Relaxed structures from a DFT study of interstitial O in amorphous In-Ga-Zn oxide (In:Ga:Zn = 3:2:1)

They can include metastable forms and reference structures, such as a clean host or a free molecule. Learned potentials proposed many of the starting structures, and made any amorphous part.

A periodic cell (Ga24In36O103Zn12), relaxed in r2SCAN:
175
Lattice="12.9798 0 0 0 12.9798 0 0 0 12.9798" pbc="T T T"
O 2.385 3.33 0.035
O 8.74 5.074 0.142
O 1.857 6.707 0.122
O 3.633 11.223 0.124
O 4.548 5.008 0.309
Ga 10.084 1.099 0.542
In 8.001 3.114 0.509
In 8.186 7.806 0.507
In 10.957 4.994 0.643
O 0.459 9.231 0.56
O 8.24 1.021 0.807
In 4.52 2.95 0.754
O 4.237 8.597 0.853
Zn 4.047 0.006 1.075
Ga 0.959 3.765 1.138
O 10.2 2.856 1.239
O 12.042 6.783 1.16
O 11.204 12.809 1.2
O 9.038 5.926 1.346
In 9.903 10.91 1.343
In 0.278 0.431 1.536
Ga 5.749 5.819 1.545
Zn 2.85 7.474 1.606
Ga 4.621 10.184 1.655
O 9.34 8.819 1.912
O 0.83 11.432 1.862
O 6.813 4.172 2.042
O 2.441 0.491 2.117
O 5.453 1.518 2.128
O 0.14 2.392 2.076
O 5.345 11.878 2.056
In 7.082 0.142 2.378
O 1.537 4.911 2.509
O 4.248 6.347 2.614
In 0.056 9.495 2.641
O 6.904 6.822 2.713
O 8.45 11.591 2.682
O 3.977 3.496 2.755
O 11.447 4.802 2.862
O 11.197 10.489 2.906
In 0.012 6.285 3.021
O 1.521 7.887 2.981
O 3.19 10.41 2.953
In 11.35 2.768 3.155
O 5.811 9.586 3.153
Ga 3.195 5.02 3.371
In 8.134 5.234 3.391
In 3.407 1.659 3.538
Zn 6.154 2.867 3.539
Ga 10.069 8.215 3.541
Ga 1.811 11.868 3.471
O 10.45 0.935 3.809
O 11.9 8.001 3.849
O 0.199 0.101 3.915
In 5.566 7.691 3.983
In 7.621 10.247 4.061
O 7.506 1.374 4.151
In 4.652 11.364 4.183
In 11.336 12.032 4.213
O 9.493 6.55 4.304
O 9.363 3.653 4.397
O 0.899 10.469 4.397
In 2.444 9.061 4.646
O 3.076 12.762 4.608
Ga 9.16 1.79 4.769
Zn 10.893 5.205 4.847
O 9.189 9.208 4.845
O 6.512 11.877 4.799
O 6.683 4.349 4.894
O 3.818 7.553 4.927
O 4.924 1.893 4.994
O 1.974 2.405 4.991
Ga 0.472 1.377 5.214
O 3.211 4.86 5.219
O 12.89 5.635 5.165
O 12.188 2.714 5.287
Zn 12.632 7.564 5.719
O 6.581 8.464 5.674
O 3.923 10.255 5.774
In 6.417 0.579 6.019
In 1.21 4.177 6.026
Zn 8.454 7.792 6.089
In 5.032 3.698 6.177
O 1.443 8.027 6.238
O 11.129 11.508 6.19
Zn 3.096 1.079 6.308
In 8.3 4.108 6.433
O 9.472 1.873 6.593
In 3.394 6.589 6.653
O 1.052 0.59 6.836
O 10.445 4.734 6.782
O 11.067 7.752 6.848
O 7.916 6.119 6.93
O 6.733 2.422 6.973
O 7.878 12.52 7.243
O 4.543 12.972 7.219
Ga 5.812 8.703 7.329
Ga 4.279 11.143 7.322
O 3.646 2.697 7.396
In 11.293 2.846 7.402
In 12.589 12.197 7.537
O 5.052 5.282 7.649
Zn 1.517 9.297 7.624
In 10.651 9.742 7.58
O 2.066 5.376 7.657
O 8.574 9.269 7.673
O 0.398 3.128 7.792
O 4.06 8.207 7.808
Ga 9.535 0.258 7.87
Ga 10.823 6.224 7.867
O 5.933 10.477 7.882
O 12.767 10.195 8.122
O 11.361 0.814 8.198
O 2.739 10.702 8.256
Ga 7.81 10.941 8.251
Ga 6.719 5.863 8.371
O 7.928 4.025 8.58
O 6.507 7.72 8.725
O 9.81 11.506 8.675
Ga 0.936 1.677 8.795
Ga 7.251 2.305 8.761
Zn 4.294 1.063 8.901
In 3.123 4.023 8.935
O 12.204 5.755 8.951
Zn 0.99 6.376 9.025
O 8.697 1.226 9.262
O 9.64 6.616 9.252
O 1.54 8.184 9.311
O 0.761 12.784 9.345
O 10.748 3.358 9.522
O 2.626 1.941 9.591
O 5.871 1.693 9.731
In 8.271 8.276 9.673
O 10.723 9.009 9.72
Ga 2.2 11.672 9.703
In 3.557 8.427 9.818
O 7.842 10.352 10.1
O 7.172 5.802 10.249
In 12.84 9.494 10.207
In 9.068 4.837 10.31
O 1.501 4.922 10.332
O 3.726 12.479 10.261
Ga 9.804 2.049 10.46
O 0.207 2.118 10.566
In 12.457 4.249 10.614
Zn 10.049 10.803 10.594
O 4.144 4.233 10.671
Ga 10.734 7.299 10.805
O 1.697 10.397 10.925
O 4.767 9.633 10.979
In 12.39 0.154 11.08
O 11.902 11.163 11.121
O 4.248 7.028 11.22
O 12.481 7.723 11.284
O 8.701 3.125 11.433
O 10.815 5.481 11.448
Ga 4.577 11.395 11.484
Zn 5.908 1.224 11.581
In 2.226 1.727 11.645
In 5.835 5.043 11.552
O 9.123 7.875 11.605
O 10.602 1.003 11.709
In 2.838 5.371 11.916
Ga 7.438 10.82 11.874
O 6.199 12.202 11.854
Ga 5.259 8.252 12.319
O 6.204 3.024 12.414
O 9.178 11.094 12.404
O 1.025 0.115 12.48
O 4.088 1.218 12.513
O 12.727 4.2 12.817
O 6.774 9.373 12.824
Ga 0.22 7.508 12.947
In 1.546 10.905 12.941
O 6.399 6.757 12.973

A periodic cell (Ga24In36O103Zn12), relaxed in HSE06:
175
Lattice="12.9798 0 0 0 12.9798 0 0 0 12.9798" pbc="T T T"
O 2.382 3.336 0.024
O 6.409 6.75 0.017
O 1.861 6.729 0.092
O 3.623 11.233 0.138
O 8.836 5.09 0.233
O 4.55 5.007 0.307
Ga 10.087 1.109 0.528
In 8.011 3.143 0.502
In 8.204 7.812 0.471
In 10.978 4.975 0.64
O 0.455 9.239 0.572
O 8.242 1.054 0.791
In 4.532 2.959 0.755
O 4.245 8.612 0.866
Zn 4.04 0.015 1.091
Ga 0.957 3.758 1.133
O 12.052 6.756 1.141
O 10.216 2.841 1.248
O 11.204 12.818 1.18
In 9.901 10.923 1.338
O 8.994 5.967 1.396
In 0.273 0.428 1.54
Ga 5.744 5.822 1.562
Zn 2.843 7.474 1.603
Ga 4.601 10.196 1.678
O 9.346 8.826 1.882
O 0.833 11.443 1.857
O 6.819 4.169 2.042
O 2.44 0.496 2.137
O 5.457 1.525 2.117
O 0.139 2.383 2.066
O 5.341 11.881 2.078
In 7.077 0.163 2.332
O 1.53 4.917 2.494
O 4.222 6.34 2.607
In 0.042 9.504 2.642
O 8.411 11.598 2.626
O 3.953 3.482 2.743
O 11.462 4.786 2.847
O 6.854 6.791 2.782
O 11.199 10.525 2.893
In 0.007 6.286 3.008
O 1.499 7.897 2.976
O 3.188 10.419 2.972
In 11.355 2.757 3.148
O 5.798 9.586 3.173
Ga 3.186 5.01 3.365
In 8.116 5.231 3.409
Zn 6.166 2.849 3.544
Ga 10.04 8.192 3.515
Ga 1.816 11.876 3.469
In 3.397 1.665 3.552
O 10.465 0.926 3.827
O 11.876 8.001 3.818
O 0.21 0.108 3.924
In 5.535 7.704 4.01
In 7.61 10.276 4.008
O 7.512 1.339 4.142
In 4.643 11.36 4.206
In 11.371 12.032 4.226
O 9.491 6.536 4.297
O 9.363 3.644 4.385
O 0.894 10.473 4.374
O 3.081 12.767 4.608
In 2.418 9.061 4.657
Ga 9.16 1.786 4.758
Zn 10.895 5.192 4.83
O 9.125 9.189 4.786
O 6.496 11.841 4.842
O 6.705 4.308 4.911
O 3.781 7.549 4.927
O 4.925 1.893 4.993
O 1.975 2.409 5.009
O 12.901 5.635 5.149
Ga 0.475 1.382 5.227
O 3.213 4.853 5.213
O 12.186 2.708 5.277
Zn 12.624 7.57 5.695
O 6.535 8.397 5.718
O 3.89 10.259 5.782
In 6.416 0.569 6.012
In 1.224 4.194 6.022
Zn 8.423 7.791 6.073
In 5.051 3.679 6.192
O 1.419 8.057 6.244
O 11.177 11.467 6.179
Zn 3.098 1.077 6.317
In 8.32 4.094 6.435
O 9.46 1.892 6.583
In 3.44 6.571 6.655
O 1.043 0.581 6.838
O 10.465 4.731 6.776
O 7.949 6.098 6.935
O 11.078 7.762 6.854
O 6.721 2.394 6.978
O 4.538 12.96 7.225
Ga 4.277 11.131 7.329
O 7.875 12.535 7.251
O 3.663 2.699 7.417
In 11.3 2.846 7.382
Ga 5.82 8.687 7.374
In 12.583 12.199 7.545
O 5.09 5.295 7.605
In 10.664 9.744 7.587
O 2.092 5.379 7.653
Zn 1.511 9.292 7.657
O 8.588 9.288 7.652
O 0.407 3.118 7.771
O 4.077 8.171 7.845
Ga 9.528 0.273 7.875
Ga 10.832 6.225 7.856
O 5.933 10.469 7.885
O 11.354 0.819 8.149
O 12.765 10.209 8.155
Ga 7.814 10.947 8.233
O 2.749 10.695 8.281
Ga 6.744 5.862 8.362
O 7.954 3.995 8.562
O 6.559 7.712 8.748
O 9.816 11.516 8.652
Ga 0.93 1.678 8.8
Ga 7.254 2.291 8.755
Zn 4.301 1.061 8.908
In 3.092 4.008 8.944
O 12.208 5.768 8.95
Zn 0.999 6.377 9.021
O 9.648 6.61 9.242
O 8.707 1.232 9.274
O 1.548 8.185 9.343
O 0.756 12.792 9.346
O 10.765 3.353 9.509
O 2.618 1.941 9.602
In 8.325 8.306 9.647
O 5.883 1.684 9.735
O 10.703 9.013 9.713
Ga 2.19 11.673 9.71
In 3.557 8.407 9.838
O 7.855 10.367 10.084
O 7.165 5.734 10.236
In 12.819 9.516 10.222
In 9.076 4.831 10.279
O 1.495 4.919 10.333
O 3.707 12.48 10.282
Ga 9.815 2.064 10.462
O 0.204 2.118 10.561
In 12.455 4.251 10.607
Zn 10.038 10.83 10.582
O 4.131 4.269 10.651
Ga 10.739 7.282 10.795
O 1.656 10.428 10.943
O 4.731 9.632 10.997
In 12.402 0.162 11.095
O 11.885 11.188 11.102
O 4.263 7.029 11.238
O 12.46 7.758 11.295
O 10.821 5.472 11.429
O 8.751 3.156 11.454
In 5.815 5.058 11.55
Ga 4.563 11.394 11.495
Zn 5.905 1.23 11.588
O 9.123 7.853 11.58
O 10.612 1.009 11.698
In 2.228 1.729 11.652
In 2.831 5.366 11.919
Ga 7.436 10.817 11.859
O 6.19 12.188 11.857
Ga 5.261 8.254 12.335
O 6.216 3.044 12.414
O 9.168 11.088 12.406
O 1.024 0.134 12.489
O 4.087 1.235 12.526
O 12.728 4.184 12.807
O 6.79 9.351 12.785
Ga 0.218 7.521 12.946
In 1.547 10.908 12.953

A periodic cell (Ga24In36O103Zn12, charge -1, net moment 1 μB), relaxed in r2SCAN:
175
Lattice="12.9798 0 0 0 12.9798 0 0 0 12.9798" pbc="T T T"
O 1.87 6.782 0.049
O 3.654 11.255 0.13
O 4.49 5.019 0.24
In 8.087 3.353 0.438
Ga 10.056 1.158 0.487
In 8.24 7.606 0.47
In 10.939 5.109 0.624
O 0.462 9.28 0.558
O 8.214 1.171 0.734
In 4.571 2.976 0.73
O 4.293 8.608 0.816
O 8.912 5.498 1.02
O 11.219 12.835 1.019
Zn 4.06 0.045 1.096
O 10.204 2.95 1.078
Ga 0.942 3.781 1.086
O 12.028 6.881 1.151
In 9.919 10.896 1.251
Ga 5.734 5.801 1.467
Zn 2.873 7.505 1.55
In 0.242 0.459 1.572
Ga 4.637 10.204 1.638
O 9.396 8.752 1.788
O 0.825 11.466 1.87
O 0.092 2.439 2.026
O 6.728 4.154 1.965
O 2.43 0.513 2.12
O 5.462 1.535 2.103
O 5.375 11.901 2.071
In 7.128 0.215 2.278
O 1.538 4.954 2.429
O 4.272 6.348 2.567
O 6.958 6.815 2.583
In 0.032 9.546 2.639
O 8.443 11.607 2.585
O 3.905 3.485 2.691
O 11.463 4.889 2.809
O 1.544 7.908 2.929
O 3.21 10.421 2.921
O 11.164 10.563 2.864
In 0.039 6.333 2.981
In 11.272 2.872 3.08
O 5.829 9.582 3.113
In 8.237 5.199 3.175
Ga 3.187 5.03 3.311
O 10.398 1.037 3.458
Zn 6.206 2.831 3.538
Ga 10.071 8.225 3.462
Ga 1.778 11.882 3.494
In 3.366 1.682 3.55
O 11.903 8.045 3.812
O 0.13 0.084 3.93
In 5.622 7.662 3.905
In 7.621 10.3 4.003
O 7.535 1.308 4.16
O 9.386 3.65 4.234
O 9.482 6.57 4.201
In 4.646 11.382 4.167
In 11.139 12.138 4.186
O 0.941 10.435 4.378
In 2.48 9.038 4.599
O 3.053 12.761 4.615
Ga 9.253 1.598 4.793
O 6.683 4.332 4.819
Zn 10.881 5.256 4.78
O 9.159 9.205 4.753
O 4.919 1.898 4.942
O 3.878 7.549 4.89
O 6.483 11.78 4.933
O 1.919 2.361 5.013
O 12.897 5.668 5.108
Ga 0.395 1.342 5.25
O 3.164 4.851 5.155
O 12.151 2.72 5.252
O 6.568 8.449 5.629
Zn 12.649 7.605 5.666
O 3.904 10.249 5.75
O 9.9 12.84 5.793
In 6.399 0.566 5.998
In 1.178 4.18 5.966
Zn 8.439 7.791 5.987
O 11.499 11.116 6.034
In 5.031 3.685 6.149
O 1.463 8.025 6.2
Zn 3.006 1.072 6.34
In 8.307 4.11 6.29
O 9.354 2.214 6.553
In 3.398 6.56 6.597
O 10.491 4.827 6.704
O 7.962 6.125 6.843
O 11.07 7.779 6.779
O 0.965 0.568 6.887
O 6.633 2.383 6.953
O 4.48 -0.001 7.212
Ga 5.736 8.666 7.248
In 11.276 2.944 7.329
Ga 4.203 11.16 7.291
O 3.625 2.706 7.377
O 5.083 5.34 7.503
O 7.73 12.576 7.464
O 2.025 5.398 7.606
Zn 1.508 9.279 7.608
O 8.556 9.383 7.627
In 10.659 9.701 7.581
Ga 9.553 0.242 7.695
In 12.415 12.173 7.668
O 0.406 3.186 7.786
Ga 10.823 6.273 7.811
O 4.019 8.174 7.785
O 5.809 10.421 7.887
O 11.39 0.979 8.1
O 12.807 10.154 8.171
Ga 7.593 10.923 8.193
Ga 6.739 5.871 8.264
O 2.724 10.685 8.282
O 7.867 4.04 8.476
O 6.536 7.739 8.632
O 10.256 11.621 8.561
Ga 7.258 2.278 8.685
Ga 0.788 1.642 8.762
Zn 4.288 1.107 8.889
In 2.927 3.963 8.9
O 12.143 5.885 9.007
Zn 0.969 6.396 8.983
O 8.764 1.278 9.155
O 9.605 6.661 9.163
O 1.543 8.181 9.321
O 0.679 12.758 9.4
O 2.534 1.891 9.538
O 10.73 3.45 9.462
In 8.27 8.324 9.62
O 5.896 1.682 9.716
O 10.688 9.021 9.696
Ga 2.16 11.685 9.703
In 3.552 8.454 9.798
O 7.924 10.45 10.021
In 9.034 4.861 10.14
O 7.136 5.812 10.165
In 12.847 9.505 10.225
O 1.432 4.932 10.298
O 3.679 12.51 10.278
Ga 9.811 2.106 10.388
Zn 10.079 10.871 10.508
O 0.14 2.128 10.563
O 4.051 4.228 10.582
In 12.401 4.275 10.617
Ga 10.721 7.294 10.741
O 1.71 10.403 10.944
O 4.774 9.659 10.952
In 12.359 0.153 11.175
O 4.273 7.032 11.173
O 11.903 11.143 11.185
O 12.444 7.744 11.283
O 8.761 3.242 11.405
In 5.742 5.068 11.422
O 10.697 5.499 11.437
O 9.098 7.849 11.541
Ga 4.569 11.421 11.471
O 10.544 1.028 11.636
Zn 5.963 1.261 11.579
In 2.244 1.707 11.61
Ga 7.449 10.805 11.829
O 6.211 12.196 11.831
In 2.78 5.359 11.883
Ga 5.301 8.252 12.269
O 9.18 11.136 12.335
O 6.253 3.111 12.355
O 1.042 0.14 12.502
O 4.127 1.247 12.502
O 6.846 9.301 12.72
O 12.725 4.337 12.79
O 6.406 6.688 12.884
Ga 0.219 7.564 12.932
O 2.354 3.331 12.954
In 1.558 10.948 12.951

A periodic cell (Ga24In36O103Zn12, charge -1, net moment 1 μB), relaxed in HSE06:
175
Lattice="12.9798 0 0 0 12.9798 0 0 0 12.9798" pbc="T T T"
O 1.887 6.802 0.026
O 3.646 11.272 0.146
O 4.495 5.02 0.249
In 8.078 3.34 0.423
In 8.269 7.623 0.408
Ga 10.061 1.179 0.492
In 10.951 5.118 0.617
O 0.485 9.301 0.572
O 8.219 1.167 0.727
In 4.58 2.987 0.741
O 4.305 8.633 0.829
O 8.942 5.563 0.999
O 11.21 12.853 1.038
Zn 4.042 0.065 1.113
O 10.163 2.972 1.091
Ga 0.912 3.768 1.103
O 12.062 6.875 1.137
In 9.889 10.912 1.254
Ga 5.747 5.802 1.481
Zn 2.882 7.505 1.546
In 0.232 0.483 1.589
O 9.404 8.771 1.745
Ga 4.616 10.222 1.666
O 0.822 11.497 1.882
O 0.028 2.447 2.039
O 6.774 4.176 1.954
O 2.417 0.57 2.116
O 5.489 1.565 2.099
O 5.351 11.921 2.101
In 7.117 0.229 2.259
O 1.534 4.955 2.42
O 4.265 6.345 2.567
O 6.936 6.808 2.624
In 0.038 9.549 2.632
O 8.403 11.611 2.568
O 3.906 3.484 2.699
O 11.469 4.9 2.785
O 11.16 10.568 2.846
O 1.543 7.909 2.929
O 3.192 10.427 2.938
In 0.039 6.335 2.971
In 11.204 2.903 3.126
In 8.301 5.266 3.101
O 5.814 9.596 3.133
Ga 3.181 5.029 3.31
Ga 10.079 8.296 3.433
O 10.394 1.046 3.476
Zn 6.215 2.832 3.546
Ga 1.749 11.878 3.52
In 3.337 1.702 3.565
O 11.906 8.064 3.787
In 5.603 7.676 3.909
O 0.125 0.084 3.958
In 7.595 10.334 4.009
O 7.524 1.263 4.169
O 9.378 3.818 4.221
O 9.48 6.657 4.195
In 4.612 11.391 4.183
In 11.158 12.137 4.158
O 0.919 10.419 4.372
In 2.466 9.029 4.608
O 3.024 12.765 4.602
O 9.139 9.251 4.719
Zn 10.854 5.296 4.777
Ga 9.232 1.354 4.861
O 6.617 4.272 4.851
O 3.871 7.552 4.899
O 4.877 1.854 4.966
O 1.906 2.37 5.031
O 6.437 11.755 4.975
O 12.896 5.674 5.091
O 12.139 2.715 5.249
O 3.131 4.859 5.152
Ga 0.388 1.351 5.274
Zn 12.657 7.609 5.644
O 6.57 8.41 5.63
O 9.843 12.719 5.741
O 3.853 10.267 5.753
Zn 8.444 7.722 5.875
In 6.358 0.543 6.013
In 1.171 4.198 5.969
O 11.572 11.094 6.018
In 5.039 3.65 6.171
In 8.311 4.08 6.215
O 1.46 8.039 6.21
Zn 3.021 1.072 6.336
O 9.353 2.213 6.495
In 3.424 6.54 6.596
O 10.531 4.831 6.715
O 7.962 6.079 6.796
O 11.094 7.779 6.786
O 0.959 0.571 6.905
O 6.615 2.331 6.967
O 4.463 12.95 7.233
In 11.261 2.934 7.305
Ga 5.782 8.625 7.264
Ga 4.206 11.127 7.305
O 3.627 2.703 7.402
O 5.088 5.32 7.505
O 7.733 12.561 7.465
O 2.039 5.401 7.619
Zn 1.522 9.265 7.642
O 8.572 9.385 7.633
In 10.67 9.667 7.609
Ga 9.555 0.206 7.666
In 12.426 12.174 7.72
O 0.392 3.182 7.766
Ga 10.841 6.269 7.813
O 4.058 8.141 7.792
O 5.819 10.389 7.878
O 11.353 0.958 8.011
Ga 6.77 5.824 8.242
O 12.818 10.158 8.185
Ga 7.596 10.906 8.182
O 2.744 10.666 8.32
O 7.893 4.014 8.435
O 10.296 11.599 8.514
O 6.585 7.697 8.633
Ga 7.28 2.262 8.676
Ga 0.824 1.664 8.761
Zn 4.3 1.109 8.897
In 2.95 3.978 8.909
Zn 0.983 6.394 9.01
O 8.79 1.266 9.139
O 12.131 5.96 9.071
O 9.597 6.638 9.142
O 1.577 8.181 9.356
O 0.696 12.779 9.405
O 10.745 3.438 9.457
O 2.547 1.915 9.566
In 8.305 8.32 9.596
O 5.919 1.673 9.716
O 10.702 9.006 9.686
Ga 2.164 11.685 9.716
In 3.591 8.419 9.794
O 7.946 10.452 10.01
In 9.037 4.841 10.118
O 7.131 5.738 10.149
In 12.847 9.525 10.24
O 1.427 4.919 10.31
O 3.671 12.515 10.302
Ga 9.815 2.102 10.383
O 0.141 2.128 10.546
Zn 10.07 10.856 10.503
O 4.045 4.264 10.589
In 12.4 4.265 10.624
Ga 10.757 7.256 10.7
O 4.742 9.661 10.967
O 1.665 10.45 10.974
O 11.885 11.18 11.136
In 12.372 0.17 11.183
O 4.304 7.034 11.187
O 12.437 7.788 11.304
O 8.763 3.236 11.394
In 5.733 5.092 11.434
O 10.702 5.48 11.426
O 9.122 7.829 11.495
Ga 4.559 11.419 11.485
O 10.569 1.055 11.646
Zn 5.95 1.274 11.579
In 2.243 1.719 11.627
Ga 7.451 10.807 11.811
O 6.204 12.182 11.833
In 2.769 5.339 11.903
Ga 5.305 8.259 12.285
O 9.173 11.132 12.337
O 6.248 3.127 12.36
O 1.03 0.168 12.518
O 4.121 1.271 12.518
O 6.869 9.284 12.673
O 12.71 4.312 12.789
O 6.416 6.695 12.906
Ga 0.239 7.589 12.932
O 2.331 3.337 12.964
In 1.562 10.977 12.974

A periodic cell (Ga24In36O103Zn12, charge -1, net moment 1 μB), relaxed in HSE06:
175
Lattice="12.9798 0 0 0 12.9798 0 0 0 12.9798" pbc="T T T"
O 1.878 6.788 0.032
O 3.635 11.257 0.115
O 4.497 5.013 0.256
In 8.263 7.595 0.449
Ga 10.029 1.147 0.463
In 8.086 3.349 0.453
In 10.949 5.081 0.636
O 0.458 9.289 0.561
O 8.189 1.17 0.725
In 4.573 2.978 0.724
O 4.285 8.613 0.822
O 8.93 5.483 1.025
Zn 4.038 0.041 1.083
O 10.181 2.908 1.132
Ga 0.914 3.753 1.111
O 12.059 6.837 1.134
O 11.161 12.848 1.08
In 9.893 10.905 1.283
Ga 5.735 5.795 1.5
In 0.196 0.444 1.571
Zn 2.869 7.498 1.557
Ga 4.633 10.198 1.645
O 9.408 8.732 1.772
O 0.812 11.474 1.855
O 0.055 2.411 2.048
O 6.745 4.151 1.976
O 5.363 11.889 2.044
O 2.403 0.525 2.1
O 5.402 1.519 2.087
In 7.083 0.215 2.257
O 1.54 4.94 2.427
O 4.262 6.349 2.574
O 6.942 6.785 2.638
In 0.031 9.546 2.64
O 8.39 11.607 2.551
O 3.942 3.502 2.7
O 11.493 4.849 2.811
O 1.532 7.908 2.932
O 3.209 10.423 2.913
O 11.164 10.572 2.872
In 0.043 6.324 2.976
In 11.241 2.836 3.12
O 5.825 9.579 3.125
In 8.251 5.198 3.18
Ga 3.185 5.028 3.318
In 3.374 1.687 3.505
Zn 6.173 2.87 3.525
Ga 10.058 8.207 3.454
Ga 1.777 11.894 3.473
O 10.471 0.978 3.727
O 11.897 8.041 3.789
O 0.138 0.068 3.946
In 5.621 7.671 3.93
In 7.606 10.327 3.99
O 7.468 1.367 4.078
O 9.378 3.628 4.203
O 9.508 6.546 4.188
In 4.629 11.376 4.156
O 0.956 10.437 4.345
In 11.172 12.042 4.299
In 2.481 9.053 4.605
O 3.067 12.777 4.568
O 9.123 9.201 4.71
Ga 9.134 1.627 4.813
Zn 10.918 5.255 4.784
O 6.465 11.836 4.847
O 6.694 4.337 4.852
O 3.868 7.563 4.886
O 4.877 1.917 4.954
O 1.945 2.411 4.958
O 12.933 5.687 5.102
Ga 0.437 1.388 5.187
O 3.171 4.878 5.165
O 12.198 2.762 5.254
Zn 12.67 7.628 5.649
O 6.554 8.435 5.649
O 9.366 12.791 5.746
O 3.904 10.279 5.751
In 6.344 0.589 5.952
In 1.196 4.195 5.971
Zn 8.427 7.835 6.035
O 11.514 11.152 6.109
In 5.048 3.703 6.156
O 1.479 8.062 6.217
Zn 3.066 1.109 6.289
In 8.337 4.15 6.305
O 9.369 2.277 6.552
In 3.405 6.587 6.598
O 10.533 4.835 6.712
O 1.056 0.627 6.823
O 11.134 7.803 6.815
O 6.632 2.379 6.936
O 7.96 6.13 6.862
O 4.491 0.002 7.205
In 11.284 2.904 7.314
Ga 5.798 8.694 7.293
Ga 4.269 11.151 7.303
O 3.635 2.733 7.381
O 7.681 12.603 7.364
O 5.074 5.332 7.537
In 12.641 12.176 7.498
O 2.054 5.404 7.619
O 8.594 9.295 7.609
In 10.696 9.75 7.566
Ga 9.517 0.25 7.695
Zn 1.525 9.278 7.661
O 0.393 3.162 7.768
Ga 10.87 6.283 7.814
O 4.065 8.183 7.789
O 11.335 0.817 7.891
O 5.913 10.457 7.863
O 12.825 10.207 8.227
Ga 7.796 10.937 8.211
Ga 6.741 5.861 8.282
O 2.748 10.715 8.264
O 7.873 4.037 8.48
O 9.782 11.529 8.553
Ga 7.255 2.285 8.661
O 6.547 7.72 8.668
Ga 0.899 1.692 8.769
Zn 4.308 1.091 8.89
In 3.021 4.011 8.902
O 12.168 5.885 9.033
Zn 0.998 6.395 9.021
O 8.757 1.284 9.15
O 9.636 6.638 9.165
O 0.723 12.811 9.328
O 1.592 8.182 9.357
O 10.754 3.397 9.454
O 2.594 1.943 9.577
In 8.298 8.294 9.61
O 5.915 1.682 9.712
O 10.693 9.027 9.685
Ga 2.168 11.688 9.688
In 3.61 8.391 9.795
In 9.051 4.853 10.135
O 7.865 10.357 10.056
O 7.152 5.779 10.179
In 12.811 9.545 10.245
O 1.453 4.915 10.316
O 3.682 12.503 10.274
Ga 9.79 2.106 10.401
O 0.163 2.13 10.533
Zn 10.005 10.848 10.519
O 4.078 4.268 10.602
In 12.412 4.269 10.614
Ga 10.741 7.277 10.733
O 4.736 9.644 10.972
O 1.629 10.479 10.951
In 12.38 0.181 11.113
O 11.833 11.22 11.074
O 4.313 7.017 11.195
O 12.44 7.782 11.292
O 8.785 3.258 11.426
O 10.721 5.48 11.432
In 5.76 5.087 11.455
O 9.116 7.817 11.531
Ga 4.563 11.411 11.465
O 10.564 1.039 11.632
Zn 5.957 1.265 11.575
In 2.237 1.718 11.632
Ga 7.43 10.774 11.845
O 6.203 12.173 11.829
In 2.784 5.339 11.909
Ga 5.303 8.246 12.295
O 6.262 3.12 12.369
O 9.154 11.114 12.366
O 1.004 0.164 12.494
O 4.118 1.264 12.494
O 6.844 9.271 12.736
O 12.7 4.268 12.795
O 6.42 6.676 12.925
Ga 0.229 7.574 12.931
O 2.338 3.329 12.975
In 1.56 10.959 12.961
